Relaxed structures: I4/mcm Ta5Si3(110) on P-3m1 La2O3(0001)

3 cells of Ta5Si3(110) on 8 of La2O3(0001), with [1-1-3] along [5-4-10]; the film is strained by +3.0% and −3.2% in the plane and +0.4% along its normal. The learned potential PET-MAD placed the film on the substrate, for up to three pairs of terminations. DFT then relaxed up to 6 Å on each side of the interface, with the rest of the substrate held and the rest of the film rigid, and the same atoms of each slab alone.

The interface (48 La, 72 O, 36 Si and 60 Ta atoms), relaxed in r2SCAN+rVV10:
216
Lattice="-1.9621 10.1951 0 -9.8102 -3.3984 0 0 0 44.8" pbc="T T F"
O -9.812 -1.136 6.533
O -5.888 -1.136 6.533
O -7.849 2.262 6.533
O -3.925 2.262 6.533
O -9.812 5.66 6.533
O -5.888 5.66 6.533
O -1.963 5.66 6.533
O -3.925 9.059 6.533
La -7.851 -2.271 7.161
La -9.813 1.127 7.161
La -5.889 1.127 7.161
La -1.965 1.127 7.161
La -7.851 4.525 7.161
La -3.927 4.525 7.161
La -5.889 7.924 7.161
La -1.965 7.924 7.161
O -9.808 -3.392 8.696
O -7.846 0.007 8.696
O -3.922 0.007 8.696
O -9.808 3.405 8.696
O -5.883 3.405 8.696
O -1.959 3.405 8.696
O -7.846 6.803 8.696
O -3.922 6.803 8.696
La -9.813 -1.135 10.19
La -5.889 -1.135 10.19
La -7.851 2.263 10.19
La -3.927 2.263 10.19
La -9.813 5.662 10.19
La -5.889 5.662 10.19
La -1.965 5.662 10.19
La -3.927 9.06 10.19
O -7.846 -2.265 10.863
O -9.808 1.134 10.863
O -5.884 1.134 10.863
O -1.96 1.134 10.863
O -7.846 4.532 10.863
O -3.922 4.532 10.863
O -5.884 7.93 10.863
O -1.96 7.93 10.863
O -9.81 -1.133 12.629
O -5.886 -1.133 12.629
O -7.848 2.266 12.629
O -3.924 2.266 12.629
O -9.81 5.664 12.629
O -5.886 5.664 12.629
O -1.962 5.664 12.629
O -3.924 9.062 12.629
La -7.848 -2.266 13.287
La -9.81 1.133 13.287
La -5.886 1.133 13.287
La -1.962 1.133 13.287
La -7.848 4.531 13.287
La -3.924 4.531 13.287
La -5.886 7.929 13.287
La -1.962 7.93 13.287
O -7.848 0 14.778
O -3.924 0 14.778
O 0 0 14.778
O -9.81 3.398 14.778
O -5.886 3.398 14.778
O -1.962 3.398 14.778
O -7.848 6.797 14.778
O -3.924 6.797 14.778
La -9.81 -1.133 16.269
La -5.886 -1.133 16.269
La -7.848 2.266 16.269
La -3.924 2.266 16.269
La -9.81 5.664 16.269
La -5.886 5.664 16.269
La -1.962 5.664 16.269
La -3.924 9.062 16.269
O -7.848 -2.266 16.927
O -9.81 1.133 16.927
O -5.886 1.133 16.927
O -1.962 1.133 16.927
O -7.848 4.531 16.927
O -3.924 4.531 16.927
O -5.886 7.929 16.927
O -1.962 7.93 16.927
O -3.947 2.239 18.713
O -7.859 2.318 18.706
O -5.893 5.624 18.685
O -1.941 5.655 18.69
O -3.976 9.061 18.691
O -5.779 -1.235 18.842
O -9.88 -1.093 18.804
O -9.802 5.751 18.783
La -5.925 1.115 19.349
La -7.886 -2.151 19.358
La -1.99 1.109 19.41
La -7.881 4.548 19.389
La -3.877 4.548 19.358
La -5.761 7.795 19.402
La -2 7.916 19.402
La -9.783 1.199 19.486
O -7.681 0.138 20.63
O -9.962 3.645 20.781
O -3.711 6.673 20.841
O -2.438 3.425 20.929
O -0.478 -0.054 21.107
O -3.907 0.029 21.18
O -5.993 3.043 21.247
O -7.403 6.351 21.178
O -7.736 -2.471 21.734
La -5.697 -1.462 22.145
O -9.885 1.103 22.079
La -3.897 2.254 22.297
La -9.836 5.531 22.266
La -2.08 5.636 22.436
La -9.448 -1.152 22.519
La -7.766 1.895 22.501
La -3.907 9.363 22.817
La -6.178 5.393 22.941
O -1.783 1.697 23.325
O -8.294 4.022 23.336
O -4.047 4.399 23.321
O -5.779 7.806 23.307
O -1.965 8.036 23.294
O -7.254 -0.26 23.375
Ta -1.753 2.257 25.245
Ta -6.257 8.121 25.245
Ta -6.8 -0.594 25.255
Si -4.279 0.791 25.348
Ta -8.775 3.71 25.258
Ta -4.049 3.935 25.282
Ta -11.397 4.876 25.256
Si -8.712 6.714 25.323
Si -1.536 5.423 25.46
Ta -9.033 -2.463 26.211
Ta -6.329 2.218 26.235
Ta -2.096 -0.385 26.311
Ta -9.274 0.764 26.264
Ta -6.64 5.354 26.326
Ta -3.687 6.622 26.358
Si -7.46 -0.227 27.745
Ta -3.566 2.008 27.726
Si -0.958 2.029 27.722
Si -8.153 3.171 27.731
Ta -9.434 5.451 27.707
Ta -8.149 7.696 27.747
Si -5.555 7.712 27.743
Si -2.208 8.802 27.744
Ta -4.869 -0.228 27.752
Ta -10.736 3.147 27.78
Si -4.822 4.27 27.753
Ta -2.22 4.285 27.77
Ta -8.926 -2.432 29.157
Ta -2.122 -0.332 29.171
Ta -9.306 0.817 29.178
Ta -6.299 2.115 29.162
Ta -6.683 5.367 29.169
Ta -3.683 6.633 29.177
Si -8.795 6.547 30.049
Si -4.204 0.902 30.056
Si -1.593 5.419 30.076
Ta -6.735 -0.668 30.22
Ta -1.685 2.447 30.212
Ta -8.874 3.595 30.213
Ta -4.113 3.855 30.229
Ta -11.301 5 30.223
Ta -6.266 8.122 30.233
Si -9.111 -0.805 31.254
Si -0.61 0.327 31.259
Si -7.804 1.459 31.259
Si -6.495 3.726 31.254
Si -5.188 5.99 31.259
Si -3.879 8.257 31.254
Ta -3.004 0.197 32.3
Ta -10.198 1.33 32.3
Ta -5.412 1.59 32.298
Ta -7.582 5.861 32.3
Ta -2.796 6.121 32.298
Ta -9.99 7.254 32.298
Si -5.516 -1.376 32.454
Si -2.9 3.155 32.454
Si -10.094 4.288 32.454
Ta -7.62 -0.156 33.322
Ta -0.792 1.946 33.321
Ta -7.986 3.078 33.321
Ta -5.004 4.375 33.322
Ta -5.37 7.609 33.321
Ta -2.388 8.906 33.322
Si -8.771 -2.522 34.772
Ta -4.869 -0.252 34.782
Si -2.269 -0.236 34.771
Si -9.463 0.897 34.771
Si -6.154 2.009 34.772
Ta -3.548 2.033 34.78
Ta -10.742 3.166 34.78
Ta -2.253 4.28 34.782
Ta -9.447 5.412 34.782
Si -6.847 5.428 34.771
Si -3.538 6.54 34.772
Ta -8.126 7.697 34.78
Ta -7.612 -0.16 36.202
Ta -0.8 1.948 36.208
Ta -7.995 3.08 36.208
Ta -4.996 4.371 36.202
Ta -5.378 7.611 36.208
Ta -2.38 8.902 36.202
Si -5.518 -1.378 37.208
Ta -2.971 0.179 37.217
Ta -10.165 1.312 37.217
Ta -5.442 1.604 37.218
Si -2.902 3.153 37.208
Si -10.096 4.286 37.208
Ta -7.549 5.843 37.217
Ta -2.826 6.136 37.218
Ta -10.02 7.268 37.218
Si -9.108 -0.806 38.305
Si -0.608 0.321 38.305
Si -7.802 1.454 38.305
Si -6.492 3.725 38.305
Si -5.186 5.985 38.305
Si -3.876 8.256 38.305

The strained slab of I4/mcm Ta5Si3(110) alone (36 Si and 60 Ta atoms), relaxed in r2SCAN+rVV10:
96
Lattice="-1.9621 10.1951 0 -9.8102 -3.3984 0 0 0 26.88" pbc="T T F"
Ta -6.715 -0.712 7.025
Si -4.211 0.877 6.969
Ta -1.72 2.447 7.025
Ta -8.913 3.578 7.024
Ta -4.098 3.82 7.025
Ta -11.294 4.953 7.025
Si -1.596 5.406 6.969
Si -8.789 6.542 6.969
Ta -6.297 8.11 7.025
Ta -8.982 -2.427 7.905
Ta -2.07 -0.373 7.903
Ta -9.264 0.76 7.904
Ta -6.367 2.104 7.904
Ta -6.649 5.29 7.905
Ta -3.749 6.637 7.905
Si -7.467 -0.27 9.393
Ta -4.864 -0.253 9.369
Ta -3.565 1.997 9.372
Si -0.961 2.017 9.393
Ta -10.758 3.13 9.372
Si -8.154 3.151 9.393
Si -4.851 4.262 9.393
Ta -2.248 4.278 9.37
Ta -9.443 5.411 9.369
Ta -8.143 7.661 9.373
Si -5.539 7.68 9.393
Si -2.235 8.791 9.393
Ta -8.919 -2.453 10.812
Ta -2.124 -0.332 10.812
Ta -9.319 0.801 10.812
Ta -6.303 2.078 10.812
Ta -6.703 5.332 10.812
Ta -3.687 6.609 10.812
Si -4.215 0.87 11.696
Si -1.599 5.402 11.696
Si -8.794 6.534 11.696
Ta -6.739 -0.689 11.856
Ta -1.688 2.434 11.857
Ta -8.883 3.567 11.857
Ta -4.123 3.841 11.856
Ta -11.317 4.975 11.856
Ta -6.266 8.098 11.857
Si -9.118 -0.826 12.888
Si -0.617 0.306 12.893
Si -7.811 1.439 12.893
Si -6.502 3.706 12.888
Si -5.195 5.97 12.893
Si -3.886 8.237 12.888
Ta -3.011 0.176 13.934
Ta -10.205 1.309 13.934
Ta -5.419 1.57 13.932
Ta -7.589 5.84 13.934
Ta -2.803 6.101 13.932
Ta -9.997 7.234 13.932
Si -5.524 -1.396 14.087
Si -2.907 3.135 14.087
Si -10.102 4.268 14.087
Ta -7.627 -0.177 14.955
Ta -0.799 1.925 14.954
Ta -7.993 3.058 14.954
Ta -5.011 4.355 14.955
Ta -5.377 7.589 14.954
Ta -2.395 8.886 14.955
Si -8.778 -2.543 16.405
Ta -4.876 -0.272 16.415
Si -2.276 -0.256 16.404
Si -9.47 0.877 16.404
Si -6.162 1.988 16.405
Ta -3.555 2.013 16.414
Ta -10.75 3.146 16.414
Ta -2.26 4.259 16.415
Ta -9.454 5.392 16.415
Si -6.854 5.408 16.404
Si -3.546 6.52 16.405
Ta -8.133 7.677 16.414
Ta -7.619 -0.181 17.835
Ta -0.808 1.927 17.841
Ta -8.002 3.06 17.841
Ta -5.003 4.35 17.835
Ta -5.386 7.591 17.841
Ta -2.387 8.881 17.835
Si -5.525 -1.398 18.841
Ta -2.978 0.159 18.85
Ta -10.172 1.292 18.85
Si -2.909 3.133 18.841
Si -10.103 4.266 18.841
Ta -7.556 5.823 18.85
Ta -5.449 1.584 18.851
Ta -2.833 6.115 18.851
Ta -10.027 7.248 18.851
Si -9.115 -0.827 19.938
Si -0.615 0.301 19.938
Si -7.81 1.434 19.938
Si -6.499 3.704 19.938
Si -5.194 5.965 19.938
Si -3.883 8.236 19.938

The interface (48 La, 72 O, 36 Si and 60 Ta atoms), relaxed in r2SCAN+rVV10:
216
Lattice="-1.9621 10.1951 0 -9.8102 -3.3984 0 0 0 44.8" pbc="T T F"
O -9.812 -1.136 6.752
O -5.888 -1.136 6.752
O -7.849 2.262 6.752
O -3.925 2.262 6.752
O -9.812 5.66 6.752
O -5.888 5.66 6.752
O -1.963 5.66 6.752
O -3.925 9.059 6.752
La -7.851 -2.271 7.38
La -9.813 1.127 7.38
La -5.889 1.127 7.38
La -1.965 1.127 7.38
La -7.851 4.525 7.38
La -3.927 4.525 7.38
La -5.889 7.924 7.38
La -1.965 7.924 7.38
O -9.808 -3.392 8.915
O -7.846 0.007 8.915
O -3.922 0.007 8.915
O -9.808 3.405 8.915
O -5.883 3.405 8.915
O -1.959 3.405 8.915
O -7.846 6.803 8.915
O -3.922 6.803 8.915
La -9.813 -1.135 10.41
La -5.889 -1.135 10.41
La -7.851 2.263 10.41
La -3.927 2.263 10.41
La -9.813 5.662 10.41
La -5.889 5.662 10.41
La -1.965 5.662 10.41
La -3.927 9.06 10.41
O -7.846 -2.265 11.083
O -9.808 1.134 11.083
O -5.884 1.134 11.083
O -1.96 1.134 11.083
O -7.846 4.532 11.083
O -3.922 4.532 11.083
O -5.884 7.93 11.083
O -1.96 7.93 11.083
O -9.81 -1.133 12.849
O -5.886 -1.133 12.849
O -7.848 2.266 12.849
O -3.924 2.266 12.849
O -9.81 5.664 12.849
O -5.886 5.664 12.849
O -1.962 5.664 12.849
O -3.924 9.062 12.849
La -7.848 -2.266 13.507
La -9.81 1.133 13.507
La -5.886 1.133 13.507
La -1.962 1.133 13.507
La -7.848 4.531 13.507
La -3.924 4.531 13.507
La -5.886 7.929 13.507
La -1.962 7.93 13.507
O -7.848 0 14.997
O -3.924 0 14.997
O 0 0 14.997
O -9.81 3.398 14.997
O -5.886 3.398 14.997
O -1.962 3.398 14.997
O -7.848 6.797 14.997
O -3.924 6.797 14.997
La -9.81 -1.133 16.488
La -5.886 -1.133 16.488
La -7.848 2.266 16.488
La -3.924 2.266 16.488
La -9.81 5.664 16.488
La -5.886 5.664 16.488
La -1.962 5.664 16.488
La -3.924 9.062 16.488
O -7.848 -2.266 17.146
O -9.81 1.133 17.146
O -5.886 1.133 17.146
O -1.962 1.133 17.146
O -7.848 4.531 17.146
O -3.924 4.531 17.146
O -5.886 7.929 17.146
O -1.962 7.93 17.146
O -3.86 2.225 18.946
O -7.847 2.326 18.916
O -3.969 9.038 18.855
O -9.809 -1.12 18.976
O -5.905 -1.045 18.978
O -5.809 5.611 18.971
O -2.003 5.62 18.971
O -9.848 5.679 18.975
La -7.84 -2.255 19.581
La -1.901 1.052 19.637
La -5.924 1.214 19.586
La -3.897 4.44 19.587
La -7.837 4.588 19.649
La -5.911 7.916 19.587
La -1.983 7.94 19.574
La -9.789 1.173 19.677
O -7.818 6.903 20.709
O -10.144 3.396 21.055
O -2.442 9.823 21.144
O -5.415 3.244 21.228
O -3.853 -0.17 21.304
O -7.695 0.549 21.256
O -1.718 3.351 21.34
O -4.082 6.84 21.593
O -8.158 -2.12 22.116
O -7.66 4.356 22.156
La -6.014 -1.254 22.327
La -9.518 5.773 22.403
La -3.969 2.085 22.608
La -1.943 5.881 22.577
La -3.792 9.053 22.842
La -5.735 5.417 22.855
La -7.688 2.216 22.971
La -9.938 -0.958 23.054
O -7.544 6.858 23.422
O -5.821 0.707 23.535
O -9.841 1.484 23.545
O -3.594 4.351 23.452
O -11.37 4.837 23.524
O -2.058 1.077 23.563
Ta -7.697 6.944 25.348
Ta -5.633 -0.058 25.381
Ta -3.196 4.173 25.382
Ta -10.635 5.041 25.352
Ta -2.819 1.199 25.474
Ta -10.236 2.044 25.461
Si -5.473 5.54 26.119
Si -0.723 -0.143 26.25
Si -7.928 0.99 26.221
Ta -8.027 -1.939 26.407
Ta -7.936 3.93 26.431
Ta -5.268 8.521 26.442
Ta -5.413 2.604 26.51
Ta -2.905 6.918 26.518
Ta -0.688 2.785 26.585
Si -9.039 6.045 27.42
Si -5.674 -1.783 27.492
Si -4.342 0.449 27.532
Si -10.3 3.72 27.534
Si -3.07 2.688 27.565
Si -1.799 4.878 27.561
Ta -6.744 0.315 28.512
Ta -1.976 0.537 28.511
Ta -9.195 1.621 28.503
Ta -4.206 4.818 28.467
Ta -11.381 5.869 28.506
Ta -6.618 6.216 28.463
Si -9.249 -1.33 28.693
Si -6.71 3.232 28.668
Si -4.074 7.78 28.675
Ta -8.781 4.46 29.532
Ta -9.137 7.654 29.522
Ta -4.191 -1.197 29.556
Ta -4.587 2.052 29.575
Ta -1.561 3.289 29.587
Ta -1.999 6.516 29.574
Ta -9.941 -2.428 31.004
Ta -8.647 -0.176 31.003
Si -6.05 -0.17 31.003
Si -2.73 0.959 31.003
Si -9.924 2.092 31.003
Ta -7.325 2.103 31.004
Ta -6.03 4.355 31.003
Si -3.434 4.361 31.003
Si -10.628 5.494 31.003
Si -7.308 6.623 31.003
Ta -4.709 6.634 31.004
Ta -3.414 8.886 31.003
Ta -4.206 -1.224 32.457
Ta -4.575 2.016 32.456
Ta -1.59 3.307 32.457
Ta -8.784 4.44 32.457
Ta -1.959 6.547 32.456
Ta -9.153 7.68 32.456
Si -9.296 -1.303 33.334
Si -6.68 3.228 33.334
Si -4.064 7.759 33.334
Ta -6.771 0.262 33.474
Ta -2.006 0.53 33.473
Ta -9.2 1.663 33.473
Ta -4.155 4.793 33.474
Ta -11.349 5.926 33.474
Ta -6.584 6.194 33.473
Si -5.699 -1.871 34.557
Si -4.389 0.393 34.555
Si -3.083 2.66 34.557
Si -10.277 3.792 34.557
Si -1.773 4.925 34.555
Si -8.967 6.057 34.555
Ta -8.103 -1.994 35.509
Ta -5.487 2.537 35.509
Ta -0.679 2.78 35.51
Ta -7.873 3.913 35.51
Ta -2.871 7.068 35.509
Ta -5.257 8.444 35.51
Si -0.797 -0.176 35.658
Si -7.991 0.956 35.658
Si -5.375 5.487 35.658
Ta -5.905 -0.24 36.671
Ta -2.877 1.031 36.675
Ta -10.071 2.164 36.675
Ta -3.289 4.292 36.671
Ta -10.483 5.424 36.671
Ta -7.455 6.695 36.675
Ta -9.951 -2.44 37.874
Ta -8.635 -0.158 37.885
Ta -7.335 2.091 37.874
Ta -6.019 4.373 37.885
Ta -4.719 6.622 37.874
Ta -3.403 8.904 37.885
Si -7.359 -2.413 38.06
Si -4.033 -1.315 38.062
Si -4.743 2.118 38.06
Si -1.417 3.216 38.062
Si -8.611 4.349 38.062
Si -2.127 6.649 38.06

The strained slab of I4/mcm Ta5Si3(110) alone (36 Si and 60 Ta atoms), relaxed in r2SCAN+rVV10:
96
Lattice="-1.9621 10.1951 0 -9.8102 -3.3984 0 0 0 25.6" pbc="T T F"
Ta -5.679 -0.338 6.538
Ta -3.057 1.168 6.539
Ta -10.251 2.301 6.539
Ta -3.063 4.193 6.538
Ta -10.257 5.326 6.538
Ta -7.635 6.832 6.539
Si -0.771 -0.152 7.092
Si -7.965 0.981 7.092
Si -5.349 5.512 7.092
Ta -8.021 -2.007 7.476
Ta -5.405 2.524 7.476
Ta -0.714 2.839 7.477
Ta -7.908 3.971 7.477
Ta -2.789 7.056 7.476
Ta -5.292 8.502 7.477
Si -5.676 -1.85 8.572
Si -4.369 0.415 8.572
Si -3.06 2.681 8.572
Si -10.254 3.814 8.572
Si -1.753 4.946 8.572
Si -8.947 6.079 8.572
Ta -6.77 0.29 9.475
Ta -1.968 0.54 9.475
Ta -9.162 1.673 9.475
Ta -4.154 4.821 9.475
Ta -11.348 5.954 9.475
Ta -6.546 6.204 9.475
Si -9.274 -1.285 9.671
Si -6.657 3.246 9.671
Si -4.041 7.777 9.671
Ta -4.167 -1.21 10.578
Ta -4.569 2.04 10.578
Ta -1.551 3.321 10.578
Ta -8.745 4.454 10.578
Ta -1.952 6.571 10.578
Ta -9.147 7.704 10.578
Ta -9.92 -2.41 12.006
Ta -8.626 -0.157 12.005
Si -6.029 -0.151 12.005
Si -2.709 0.978 12.005
Si -9.903 2.111 12.005
Ta -7.304 2.122 12.006
Ta -6.01 4.374 12.005
Si -3.413 4.38 12.005
Si -10.607 5.513 12.005
Si -7.287 6.642 12.005
Ta -4.688 6.653 12.006
Ta -3.394 8.905 12.005
Ta -4.185 -1.206 13.458
Ta -4.554 2.034 13.458
Ta -1.569 3.325 13.458
Ta -8.763 4.458 13.458
Ta -1.938 6.566 13.458
Ta -9.132 7.698 13.458
Si -9.275 -1.284 14.335
Si -6.659 3.247 14.335
Si -4.043 7.778 14.335
Ta -6.75 0.281 14.476
Ta -1.985 0.549 14.475
Ta -9.18 1.682 14.475
Ta -4.134 4.812 14.476
Ta -11.329 5.945 14.476
Ta -6.563 6.213 14.475
Si -5.678 -1.853 15.559
Si -4.368 0.412 15.556
Si -3.062 2.678 15.559
Si -10.256 3.811 15.559
Si -1.752 4.943 15.556
Si -8.947 6.076 15.556
Ta -8.082 -1.976 16.511
Ta -5.466 2.555 16.511
Ta -0.658 2.799 16.512
Ta -7.852 3.932 16.512
Ta -2.85 7.087 16.511
Ta -5.236 8.463 16.512
Si -0.776 -0.158 16.66
Si -7.97 0.975 16.66
Si -5.354 5.506 16.66
Ta -5.884 -0.221 17.673
Ta -2.856 1.049 17.677
Ta -10.05 2.182 17.677
Ta -3.268 4.31 17.673
Ta -10.463 5.443 17.673
Ta -7.434 6.713 17.677
Ta -9.93 -2.421 18.876
Ta -8.614 -0.139 18.887
Ta -7.314 2.11 18.876
Ta -5.998 4.392 18.887
Ta -4.698 6.641 18.876
Ta -3.382 8.923 18.887
Si -7.339 -2.394 19.061
Si -4.013 -1.297 19.064
Si -4.723 2.137 19.061
Si -1.397 3.235 19.064
Si -8.591 4.367 19.064
Si -2.107 6.668 19.061

The interface (48 La, 72 O, 36 Si and 60 Ta atoms), relaxed in r2SCAN+rVV10:
216
Lattice="-1.9621 10.1951 0 -9.8102 -3.3984 0 0 0 44.8" pbc="T T F"
O -9.812 -1.136 6.764
O -5.888 -1.136 6.764
O -7.849 2.262 6.764
O -3.925 2.262 6.764
O -9.812 5.66 6.764
O -5.888 5.66 6.764
O -1.963 5.66 6.764
O -3.925 9.059 6.764
La -7.851 -2.271 7.392
La -9.813 1.127 7.392
La -5.889 1.127 7.392
La -1.965 1.127 7.392
La -7.851 4.525 7.392
La -3.927 4.525 7.392
La -5.889 7.924 7.392
La -1.965 7.924 7.392
O -9.808 -3.392 8.927
O -7.846 0.007 8.927
O -3.922 0.007 8.927
O -9.808 3.405 8.927
O -5.883 3.405 8.927
O -1.959 3.405 8.927
O -7.846 6.803 8.927
O -3.922 6.803 8.927
La -9.813 -1.135 10.421
La -5.889 -1.135 10.421
La -7.851 2.263 10.421
La -3.927 2.263 10.421
La -9.813 5.662 10.421
La -5.889 5.662 10.421
La -1.965 5.662 10.421
La -3.927 9.06 10.421
O -7.846 -2.265 11.094
O -9.808 1.134 11.094
O -5.884 1.134 11.094
O -1.96 1.134 11.094
O -7.846 4.532 11.094
O -3.922 4.532 11.094
O -5.884 7.93 11.094
O -1.96 7.93 11.094
O -9.81 -1.133 12.86
O -5.886 -1.133 12.86
O -7.848 2.266 12.86
O -3.924 2.266 12.86
O -9.81 5.664 12.86
O -5.886 5.664 12.86
O -1.962 5.664 12.86
O -3.924 9.062 12.86
La -7.848 -2.266 13.518
La -9.81 1.133 13.518
La -5.886 1.133 13.518
La -1.962 1.133 13.518
La -7.848 4.531 13.518
La -3.924 4.531 13.518
La -5.886 7.929 13.518
La -1.962 7.93 13.518
O -7.848 0 15.009
O -3.924 0 15.009
O 0 0 15.009
O -9.81 3.398 15.009
O -5.886 3.398 15.009
O -1.962 3.398 15.009
O -7.848 6.797 15.009
O -3.924 6.797 15.009
La -9.81 -1.133 16.499
La -5.886 -1.133 16.499
La -7.848 2.266 16.499
La -3.924 2.266 16.499
La -9.81 5.664 16.499
La -5.886 5.664 16.499
La -1.962 5.664 16.499
La -3.924 9.062 16.499
O -7.848 -2.266 17.157
O -9.81 1.133 17.157
O -5.886 1.133 17.157
O -1.962 1.133 17.157
O -7.848 4.531 17.157
O -3.924 4.531 17.157
O -5.886 7.929 17.157
O -1.962 7.93 17.157
O -9.85 -1.12 18.914
O -5.905 5.699 18.901
O -5.859 -1.094 18.984
O -7.796 2.221 18.955
O -3.946 2.223 18.977
O -9.818 5.731 19.046
O -3.882 9.038 18.958
O -2.021 5.63 19.072
La -7.863 -2.161 19.598
La -5.896 1.143 19.628
La -1.94 1.111 19.626
La -4.034 4.483 19.609
La -5.854 7.92 19.623
La -1.888 7.889 19.59
La -9.784 1.158 19.673
La -7.847 4.496 19.655
O -9.66 3.345 20.759
O -7.975 -0.312 21.13
O -5.763 3.657 21.079
O -2.196 3.239 21.274
O -7.839 7.033 21.268
O -0.338 0.393 21.397
O -4.454 6.886 21.4
O -3.524 -0.225 21.451
O -1.945 7.892 22.032
O -5.825 1.096 22.112
La -2.001 5.648 22.51
La -9.825 5.668 22.49
La -5.919 -1.129 22.579
O -9.869 1.22 22.608
La -7.811 2.248 22.564
La -3.929 2.244 22.604
La -9.919 -1.035 22.734
O -7.967 4.527 22.73
La -6.05 5.713 22.739
La -3.806 8.983 22.691
O -7.908 -2.281 23.391
O -3.979 4.558 23.38
O -2.068 1.979 24.479
O -6.702 7.559 24.487
Si -8.232 -2.147 25.061
Si -7.05 0.237 25.088
Si -5.714 2.544 25.094
Si -4.249 4.759 25.056
Si -11.519 5.88 25.107
Si -3.033 6.997 25.108
Ta -0.869 1.198 26.046
Ta -5.422 6.905 26.05
Ta -5.847 -1.866 26.123
Ta -3.293 2.559 26.126
Si -10.419 1.013 26.242
Ta -8.044 2.348 26.227
Ta -10.458 3.743 26.179
Si -8.074 5.071 26.248
Si -3.377 -0.342 26.304
Ta -8.52 -0.487 27.124
Ta -5.494 0.877 27.112
Ta -5.826 4.179 27.125
Ta -2.834 5.346 27.128
Ta -9.994 6.533 27.131
Ta -3.225 8.631 27.122
Si -9.924 -2.614 28.545
Ta -1.4 3.064 28.529
Ta -7.304 6.433 28.53
Si -4.685 6.459 28.547
Si -6.645 -1.488 28.573
Ta -2.719 0.793 28.584
Ta -9.905 1.918 28.641
Si -7.29 1.912 28.617
Si -4.022 3.056 28.574
Si -11.213 4.178 28.596
Ta -8.601 4.174 28.644
Ta -5.996 8.71 28.582
Ta -8.471 -0.426 30.032
Ta -5.46 0.856 30.049
Ta -5.854 4.107 30.033
Ta -2.853 5.397 30.03
Ta -10.051 6.524 30.031
Ta -3.243 8.64 30.036
Si -3.374 -0.348 30.905
Si -10.568 0.784 30.905
Si -7.952 5.316 30.905
Ta -5.884 -1.916 31.059
Ta -0.86 1.219 31.058
Ta -8.054 2.352 31.058
Ta -3.268 2.615 31.059
Ta -10.462 3.748 31.059
Ta -5.438 6.883 31.058
Si -8.276 -2.047 32.1
Si -6.969 0.217 32.105
Si -5.66 2.484 32.1
Si -4.353 4.749 32.105
Si -11.547 5.881 32.105
Si -3.043 7.015 32.1
Ta -9.363 0.088 33.146
Ta -4.577 0.348 33.144
Ta -6.747 4.619 33.146
Ta -1.961 4.879 33.144
Ta -9.155 6.012 33.144
Ta -4.131 9.15 33.146
Si -2.068 1.912 33.301
Si -9.262 3.045 33.301
Si -6.646 7.576 33.301
Ta -9.771 -2.694 34.181
Ta -6.783 -1.4 34.183
Ta -7.155 1.837 34.181
Ta -4.167 3.131 34.183
Ta -4.539 6.369 34.181
Ta -1.551 7.662 34.183
Si -8.626 -0.341 35.604
Si -5.316 0.775 35.603
Ta -2.713 0.792 35.642
Ta -9.907 1.925 35.642
Ta -1.417 3.038 35.638
Ta -8.612 4.171 35.638
Si -6.01 4.191 35.604
Si -2.7 5.306 35.603
Si -9.894 6.439 35.603
Ta -7.291 6.456 35.642
Ta -5.995 8.702 35.638
Si -3.394 8.722 35.604
Ta -9.751 -2.714 37.068
Ta -6.813 -1.399 37.069
Ta -7.135 1.817 37.068
Ta -4.197 3.133 37.069
Ta -4.519 6.348 37.068
Ta -1.581 7.664 37.069
Ta -9.369 0.085 37.969
Ta -4.577 0.326 37.967
Ta -6.753 4.616 37.969
Ta -1.961 4.857 37.967
Ta -9.155 5.99 37.967
Ta -4.136 9.147 37.969
Si -2.061 1.92 38.057
Si -9.255 3.053 38.057
Si -6.639 7.584 38.057
